Relaxed structures from a DFT study of HfCp2Me2 adsorbed on Ru(0001), with a quarter layer of O in hcp hollows (2×2)

They can include metastable forms and reference structures, such as a clean host or a free molecule. Learned potentials proposed many of the starting structures, and made any amorphous part.

A slab (C12H16HfO4Ru64), relaxed in rev-vdW-DF2 with the first 32 atoms held:
97
Lattice="10.8452 0 0 -5.4226 9.3922 0 0 0 28.1484" pbc="T T F"
Ru 0 1.565 5.027
Ru 2.711 1.565 5.027
Ru 5.423 1.565 5.027
Ru 8.134 1.565 5.027
Ru -1.356 3.914 5.027
Ru 1.356 3.914 5.027
Ru 4.066 3.914 5.027
Ru 6.779 3.914 5.027
Ru -2.711 6.262 5.027
Ru 0 6.262 5.027
Ru 2.711 6.262 5.027
Ru 5.423 6.262 5.027
Ru -4.066 8.609 5.027
Ru -1.356 8.609 5.027
Ru 1.356 8.609 5.027
Ru 4.066 8.609 5.027
Ru 1.356 0.783 7.164
Ru 4.066 0.783 7.164
Ru 6.779 0.783 7.164
Ru 9.49 0.783 7.164
Ru 0 3.131 7.164
Ru 2.711 3.131 7.164
Ru 5.423 3.131 7.164
Ru 8.134 3.131 7.164
Ru -1.356 5.479 7.164
Ru 1.356 5.479 7.164
Ru 4.066 5.479 7.164
Ru 6.779 5.479 7.164
Ru -2.711 7.827 7.164
Ru 0 7.827 7.164
Ru 2.711 7.827 7.164
Ru 5.423 7.827 7.164
Ru 2.714 1.548 9.306
Ru 8.136 1.54 9.305
Ru 0.002 1.561 9.273
Ru 5.43 1.559 9.267
Ru -1.334 3.926 9.309
Ru 1.343 3.921 9.305
Ru 4.079 3.918 9.32
Ru 6.762 3.925 9.322
Ru 0.003 6.236 9.322
Ru 5.427 6.239 9.323
Ru -2.704 6.26 9.262
Ru 2.716 6.261 9.267
Ru -4.044 8.616 9.308
Ru -1.377 8.621 9.318
Ru 1.379 8.62 9.314
Ru 4.046 8.62 9.303
Ru 8.148 3.121 11.331
Ru -0.001 7.829 11.333
Ru 5.423 7.842 11.328
Ru 1.393 0.749 11.407
Ru 3.986 0.733 11.414
Ru 6.859 0.733 11.411
Ru 9.437 0.752 11.409
Ru 2.708 3.127 11.383
Ru -0.009 3.174 11.399
Ru 5.433 3.22 11.416
Ru -1.269 5.436 11.414
Ru 1.274 5.439 11.415
Ru 4.157 5.44 11.42
Ru 6.705 5.438 11.42
Ru -2.711 7.917 11.413
Ru 2.708 7.912 11.409
O 5.429 1.55 12.547
O 2.709 6.266 12.548
O -2.694 6.267 12.553
O -0.031 1.555 12.807
C 2.793 3.181 13.523
H 8.198 3.606 13.696
H 3.682 2.643 13.885
H 1.89 2.696 13.922
H 2.829 4.222 13.881
H 5.76 7.617 13.919
H 2.23 0.148 14.024
H 7.39 0.492 14.134
H -0.063 4.256 14.168
H 2.914 8.377 14.202
C 8.782 3.34 14.584
C 5.913 8.329 14.735
C 2.779 9.366 14.67
Hf 10.133 1.181 14.756
C -0.719 3.712 14.847
C -3.926 9.323 14.801
C 8.283 2.644 15.713
H 2.413 9.184 15.699
H 7.282 2.238 15.817
C 5.165 8.379 15.942
C 1.359 0.619 16.029
C -0.381 3.236 16.136
H 4.329 7.735 16.198
H 1.997 1.428 16.374
H 0.574 3.38 16.633
C 0.279 0.021 16.745
C 9.32 2.578 16.675
H -0.061 0.299 17.738
H 9.245 2.12 17.657

A slab (C12H16HfO4Ru64), relaxed in vdW-DF2 with the first 32 atoms held:
97
Lattice="11.1785 0 0 -5.5893 9.6809 0 0 0 29.0136" pbc="T T F"
Ru 0 1.613 5.181
Ru 2.795 1.613 5.181
Ru 5.589 1.613 5.181
Ru 8.384 1.613 5.181
Ru -1.398 4.034 5.181
Ru 1.398 4.034 5.181
Ru 4.191 4.034 5.181
Ru 6.987 4.034 5.181
Ru -2.795 6.455 5.181
Ru 0 6.455 5.181
Ru 2.795 6.455 5.181
Ru 5.589 6.455 5.181
Ru -4.191 8.874 5.181
Ru -1.398 8.874 5.181
Ru 1.398 8.874 5.181
Ru 4.191 8.874 5.181
Ru 1.398 0.807 7.384
Ru 4.191 0.807 7.384
Ru 6.987 0.807 7.384
Ru 9.782 0.807 7.384
Ru 0 3.227 7.384
Ru 2.795 3.227 7.384
Ru 5.589 3.227 7.384
Ru 8.384 3.227 7.384
Ru -1.398 5.647 7.384
Ru 1.398 5.647 7.384
Ru 4.191 5.647 7.384
Ru 6.987 5.647 7.384
Ru -2.795 8.068 7.384
Ru 0 8.068 7.384
Ru 2.795 8.068 7.384
Ru 5.589 8.068 7.384
Ru 5.596 1.608 9.541
Ru -2.787 6.452 9.537
Ru 2.799 6.453 9.541
Ru 0.003 1.609 9.561
Ru 2.795 1.595 9.598
Ru 8.384 1.584 9.591
Ru -1.37 4.048 9.595
Ru 1.383 4.04 9.595
Ru 4.203 4.039 9.613
Ru 6.968 4.047 9.607
Ru 0.003 6.423 9.611
Ru 5.594 6.429 9.61
Ru -4.163 8.885 9.594
Ru -1.423 8.888 9.606
Ru 1.427 8.887 9.604
Ru 4.166 8.885 9.587
Ru 2.795 3.225 11.743
Ru 8.399 3.219 11.661
Ru 0 8.07 11.673
Ru 5.591 8.085 11.66
Ru 4.095 0.748 11.766
Ru 7.092 0.75 11.768
Ru 1.445 0.762 11.767
Ru 9.72 0.771 11.761
Ru -0.013 3.277 11.76
Ru 5.607 3.332 11.766
Ru -1.294 5.588 11.77
Ru 1.301 5.596 11.768
Ru 4.301 5.605 11.771
Ru 6.904 5.599 11.772
Ru -2.796 8.175 11.767
Ru 2.797 8.174 11.765
O 5.601 1.588 12.878
O -2.77 6.461 12.89
O 2.789 6.465 12.882
O -0.045 1.578 13.256
C 2.925 3.296 13.939
H 2.045 2.795 14.341
H 3.824 2.781 14.281
H 2.94 4.332 14.281
H 8.654 3.747 14.427
H 6.152 7.992 14.488
H 2.484 0.2 14.576
H 0.068 4.456 14.631
H 7.928 0.707 14.733
H 3.242 8.864 14.751
C 8.721 0.153 15.246
Hf -0.475 1.326 15.304
C -1.87 3.54 15.262
C -4.85 8.687 15.297
C -3.832 9.677 15.348
C -0.505 3.923 15.374
H 2.776 9.635 16.265
C 8.937 2.875 16.463
C 5.605 8.738 16.522
C 1.651 0.678 16.59
C -0.025 3.478 16.635
H 7.963 2.469 16.683
H 4.774 8.106 16.79
H 2.3 1.469 16.93
H 0.969 3.638 17.021
C 0.576 0.085 17.322
C -1.106 2.836 17.313
H 0.258 0.358 18.315
H -1.073 2.412 18.304
